Relaxed structures from a DFT study of CH3CH2O adsorbed on Mo(110)

They can include metastable forms and reference structures, such as a clean host or a free molecule. Learned potentials proposed many of the starting structures, and made any amorphous part.

A slab (C2H5Mo64O), relaxed in rev-vdW-DF2 with the first 32 atoms held:
72
Lattice="10.9074 0 0 -3.6358 10.2836 0 0 0 25" pbc="T T F"
Mo 0 0 6
Mo 2.727 0 6
Mo 5.454 0 6
Mo 8.181 0 6
Mo -0.909 2.571 6
Mo 1.818 2.571 6
Mo 4.545 2.571 6
Mo 7.272 2.571 6
Mo -1.818 5.142 6
Mo 0.909 5.142 6
Mo 3.636 5.142 6
Mo 6.363 5.142 6
Mo -2.727 7.713 6
Mo 0 7.713 6
Mo 2.727 7.713 6
Mo 5.454 7.713 6
Mo 0.909 1.285 8.226
Mo 3.636 1.285 8.226
Mo 6.363 1.285 8.226
Mo 9.089 1.285 8.226
Mo 0 3.856 8.226
Mo 2.727 3.856 8.226
Mo 5.454 3.856 8.226
Mo 8.181 3.856 8.226
Mo -0.909 6.427 8.226
Mo 1.818 6.427 8.226
Mo 4.545 6.427 8.226
Mo 7.272 6.427 8.226
Mo -1.818 8.998 8.226
Mo 0.909 8.998 8.226
Mo 3.636 8.998 8.226
Mo 6.363 8.998 8.226
Mo 4.547 2.555 10.445
Mo -2.711 7.716 10.445
Mo 2.721 7.717 10.447
Mo 2.725 0.002 10.464
Mo 1.821 2.57 10.464
Mo 7.267 2.567 10.463
Mo 9.997 2.572 10.456
Mo -1.816 5.147 10.463
Mo 0.911 5.144 10.46
Mo 3.643 5.137 10.475
Mo 6.363 5.141 10.479
Mo 0.001 7.714 10.462
Mo 5.461 7.707 10.475
Mo -3.634 10.282 10.463
Mo 1.817 10.282 10.462
Mo 4.543 10.281 10.46
Mo 0.919 1.279 12.597
Mo 3.648 1.294 12.605
Mo 6.349 1.332 12.606
Mo 9.095 1.273 12.606
Mo 2.716 3.847 12.589
Mo 5.502 3.841 12.646
Mo 8.268 3.795 12.601
Mo 0.014 3.856 12.606
Mo -0.957 6.425 12.605
Mo 1.833 6.417 12.603
Mo 7.302 6.388 12.645
Mo 4.462 6.486 12.626
Mo -1.821 8.984 12.605
Mo 0.912 8.996 12.588
Mo 3.651 8.988 12.603
Mo 6.368 9.012 12.589
O 5.777 5.558 14.021
C 5.707 5.611 15.479
H 6.808 3.772 15.786
H 4.725 5.197 15.761
H 7.819 5.249 15.785
H 5.74 6.677 15.756
C 6.847 4.83 16.091
H 6.78 4.877 17.188

A slab (C2H5Mo64O), relaxed in rev-vdW-DF2 with the first 32 atoms held:
72
Lattice="10.9074 0 0 -3.6358 10.2836 0 0 0 25" pbc="T T F"
Mo 0 0 6
Mo 2.727 0 6
Mo 5.454 0 6
Mo 8.181 0 6
Mo -0.909 2.571 6
Mo 1.818 2.571 6
Mo 4.545 2.571 6
Mo 7.272 2.571 6
Mo -1.818 5.142 6
Mo 0.909 5.142 6
Mo 3.636 5.142 6
Mo 6.363 5.142 6
Mo -2.727 7.713 6
Mo 0 7.713 6
Mo 2.727 7.713 6
Mo 5.454 7.713 6
Mo 0.909 1.285 8.226
Mo 3.636 1.285 8.226
Mo 6.363 1.285 8.226
Mo 9.089 1.285 8.226
Mo 0 3.856 8.226
Mo 2.727 3.856 8.226
Mo 5.454 3.856 8.226
Mo 8.181 3.856 8.226
Mo -0.909 6.427 8.226
Mo 1.818 6.427 8.226
Mo 4.545 6.427 8.226
Mo 7.272 6.427 8.226
Mo -1.818 8.998 8.226
Mo 0.909 8.998 8.226
Mo 3.636 8.998 8.226
Mo 6.363 8.998 8.226
Mo 4.543 2.588 10.445
Mo 2.732 7.709 10.447
Mo 8.164 7.71 10.445
Mo 2.726 0 10.479
Mo 5.446 0.005 10.475
Mo -0.907 2.57 10.456
Mo 1.822 2.575 10.463
Mo 7.269 2.572 10.463
Mo -1.819 5.144 10.463
Mo 0.911 5.145 10.46
Mo 3.637 5.144 10.462
Mo 6.365 5.14 10.464
Mo -0.007 7.718 10.475
Mo 5.453 7.712 10.462
Mo 4.543 10.281 10.46
Mo 7.27 10.279 10.464
Mo 0.822 1.348 12.601
Mo 3.588 1.301 12.645
Mo 6.374 1.296 12.589
Mo 9.075 1.286 12.606
Mo 2.741 3.811 12.605
Mo 5.441 3.849 12.605
Mo -0.005 3.869 12.606
Mo 8.171 3.863 12.597
Mo -0.915 6.414 12.59
Mo 1.803 6.438 12.603
Mo 4.542 6.43 12.588
Mo 7.275 6.442 12.605
Mo 0.992 8.939 12.626
Mo -1.848 9.039 12.646
Mo 3.621 9.009 12.603
Mo 6.411 9.001 12.606
O -0.322 9.87 14.02
C -0.247 9.824 15.478
H 2.365 1.424 15.78
H -0.322 8.762 15.762
H 0.751 10.2 15.753
H -2.342 10.274 15.789
C 2.283 0.37 16.091
H 2.352 0.325 17.188

A slab (C2H5Mo64O), relaxed in rev-vdW-DF2 with the first 32 atoms held:
72
Lattice="10.9074 0 0 -3.6358 10.2836 0 0 0 25" pbc="T T F"
Mo 0 0 6
Mo 2.727 0 6
Mo 5.454 0 6
Mo 8.181 0 6
Mo -0.909 2.571 6
Mo 1.818 2.571 6
Mo 4.545 2.571 6
Mo 7.272 2.571 6
Mo -1.818 5.142 6
Mo 0.909 5.142 6
Mo 3.636 5.142 6
Mo 6.363 5.142 6
Mo -2.727 7.713 6
Mo 0 7.713 6
Mo 2.727 7.713 6
Mo 5.454 7.713 6
Mo 0.909 1.285 8.226
Mo 3.636 1.285 8.226
Mo 6.363 1.285 8.226
Mo 9.089 1.285 8.226
Mo 0 3.856 8.226
Mo 2.727 3.856 8.226
Mo 5.454 3.856 8.226
Mo 8.181 3.856 8.226
Mo -0.909 6.427 8.226
Mo 1.818 6.427 8.226
Mo 4.545 6.427 8.226
Mo 7.272 6.427 8.226
Mo -1.818 8.998 8.226
Mo 0.909 8.998 8.226
Mo 3.636 8.998 8.226
Mo 6.363 8.998 8.226
Mo 0.016 0.003 10.446
Mo 5.448 0.005 10.446
Mo 3.64 5.126 10.446
Mo 2.728 0.002 10.461
Mo -0.908 2.569 10.464
Mo 1.816 2.573 10.464
Mo 4.544 2.569 10.461
Mo 7.269 2.568 10.46
Mo -1.819 5.143 10.455
Mo 0.912 5.142 10.465
Mo 6.358 5.138 10.463
Mo -2.724 7.718 10.463
Mo 0.001 7.716 10.459
Mo 2.735 7.708 10.476
Mo 5.455 7.712 10.481
Mo 4.551 10.278 10.476
Mo 0.906 1.27 12.604
Mo 3.638 1.284 12.588
Mo 6.377 1.275 12.604
Mo 9.094 1.3 12.589
Mo 0.009 3.849 12.598
Mo 8.187 3.844 12.607
Mo 2.74 3.864 12.604
Mo 5.441 3.903 12.607
Mo -0.897 6.426 12.607
Mo 1.806 6.418 12.585
Mo 4.601 6.412 12.648
Mo 7.359 6.365 12.599
Mo -1.866 8.995 12.606
Mo 0.922 8.99 12.601
Mo 6.391 8.954 12.646
Mo 3.548 9.059 12.628
O 4.873 8.134 14.021
C 4.9 8.181 15.482
H 2.754 8.066 15.747
H 3.585 6.483 15.768
H 5.82 7.657 15.788
H 4.983 9.244 15.758
C 3.665 7.539 16.071
H 3.721 7.581 17.169

A slab (C2H5Mo64O), relaxed in rev-vdW-DF2 with the first 32 atoms held:
72
Lattice="10.9074 0 0 -3.6358 10.2836 0 0 0 25" pbc="T T F"
Mo 0 0 6
Mo 2.727 0 6
Mo 5.454 0 6
Mo 8.181 0 6
Mo -0.909 2.571 6
Mo 1.818 2.571 6
Mo 4.545 2.571 6
Mo 7.272 2.571 6
Mo -1.818 5.142 6
Mo 0.909 5.142 6
Mo 3.636 5.142 6
Mo 6.363 5.142 6
Mo -2.727 7.713 6
Mo 0 7.713 6
Mo 2.727 7.713 6
Mo 5.454 7.713 6
Mo 0.909 1.285 8.226
Mo 3.636 1.285 8.226
Mo 6.363 1.285 8.226
Mo 9.089 1.285 8.226
Mo 0 3.856 8.226
Mo 2.727 3.856 8.226
Mo 5.454 3.856 8.226
Mo 8.181 3.856 8.226
Mo -0.909 6.427 8.226
Mo 1.818 6.427 8.226
Mo 4.545 6.427 8.226
Mo 7.272 6.427 8.226
Mo -1.818 8.998 8.226
Mo 0.909 8.998 8.226
Mo 3.636 8.998 8.226
Mo 6.363 8.998 8.226
Mo 8.176 0.016 10.446
Mo 0.893 5.139 10.446
Mo 6.369 5.137 10.446
Mo 2.728 -0.001 10.455
Mo 5.458 0.004 10.462
Mo 10.904 0 10.465
Mo -0.907 2.569 10.464
Mo 1.817 2.573 10.464
Mo 4.547 2.574 10.46
Mo 7.273 2.573 10.461
Mo 3.63 5.148 10.476
Mo 9.088 5.14 10.461
Mo -0.002 7.707 10.463
Mo 2.726 7.714 10.481
Mo 5.446 7.717 10.476
Mo 8.18 7.71 10.459
Mo 6.376 1.239 12.607
Mo 0.9 1.293 12.598
Mo 3.63 1.297 12.607
Mo 9.077 1.278 12.604
Mo 2.722 3.842 12.589
Mo 0.004 3.872 12.604
Mo 5.44 3.867 12.604
Mo 8.178 3.858 12.588
Mo -0.861 6.431 12.606
Mo 4.634 6.366 12.628
Mo 7.259 6.436 12.601
Mo 1.79 6.472 12.646
Mo -1.829 9 12.606
Mo 3.578 9.015 12.649
Mo 6.376 9.007 12.585
Mo 0.822 9.06 12.599
O 3.31 7.29 14.022
C 3.285 7.237 15.483
H 3.245 6.171 15.756
H 5.424 7.44 15.752
H 2.344 7.722 15.792
H 4.527 8.986 15.77
C 4.492 7.928 16.074
H 4.435 7.885 17.172

A slab (C2H5Mo64O), relaxed in rev-vdW-DF2 with the first 32 atoms held:
72
Lattice="10.9074 0 0 -3.6358 10.2836 0 0 0 25" pbc="T T F"
Mo 0 0 6
Mo 2.727 0 6
Mo 5.454 0 6
Mo 8.181 0 6
Mo -0.909 2.571 6
Mo 1.818 2.571 6
Mo 4.545 2.571 6
Mo 7.272 2.571 6
Mo -1.818 5.142 6
Mo 0.909 5.142 6
Mo 3.636 5.142 6
Mo 6.363 5.142 6
Mo -2.727 7.713 6
Mo 0 7.713 6
Mo 2.727 7.713 6
Mo 5.454 7.713 6
Mo 0.909 1.285 8.226
Mo 3.636 1.285 8.226
Mo 6.363 1.285 8.226
Mo 9.089 1.285 8.226
Mo 0 3.856 8.226
Mo 2.727 3.856 8.226
Mo 5.454 3.856 8.226
Mo 8.181 3.856 8.226
Mo -0.909 6.427 8.226
Mo 1.818 6.427 8.226
Mo 4.545 6.427 8.226
Mo 7.272 6.427 8.226
Mo -1.818 8.998 8.226
Mo 0.909 8.998 8.226
Mo 3.636 8.998 8.226
Mo 6.363 8.998 8.226
Mo 4.548 2.555 10.446
Mo -2.71 7.714 10.446
Mo 2.721 7.717 10.446
Mo 2.724 0.001 10.464
Mo -0.91 2.572 10.455
Mo 1.821 2.57 10.464
Mo 7.267 2.567 10.463
Mo -1.816 5.147 10.462
Mo 0.911 5.145 10.46
Mo 3.644 5.138 10.476
Mo 6.364 5.141 10.481
Mo 0.002 7.714 10.461
Mo 5.46 7.707 10.476
Mo -3.635 10.28 10.464
Mo 1.816 10.282 10.461
Mo 4.542 10.282 10.459
Mo 0.919 1.279 12.598
Mo 3.649 1.294 12.604
Mo 6.35 1.332 12.606
Mo 9.095 1.275 12.607
Mo 2.715 3.847 12.589
Mo 5.505 3.844 12.646
Mo 8.268 3.795 12.599
Mo 0.013 3.854 12.607
Mo -0.957 6.424 12.607
Mo 1.832 6.418 12.605
Mo 7.306 6.378 12.648
Mo 4.457 6.491 12.629
Mo -1.821 8.984 12.604
Mo 0.911 8.997 12.588
Mo 3.648 8.989 12.602
Mo 6.366 9.014 12.585
O 5.77 5.549 14.022
C 5.732 5.506 15.483
H 6.49 4.766 15.787
H 4.734 5.131 15.758
H 7.001 7.237 15.768
H 5.251 7.6 15.758
C 6.009 6.869 16.075
H 5.991 6.8 17.173
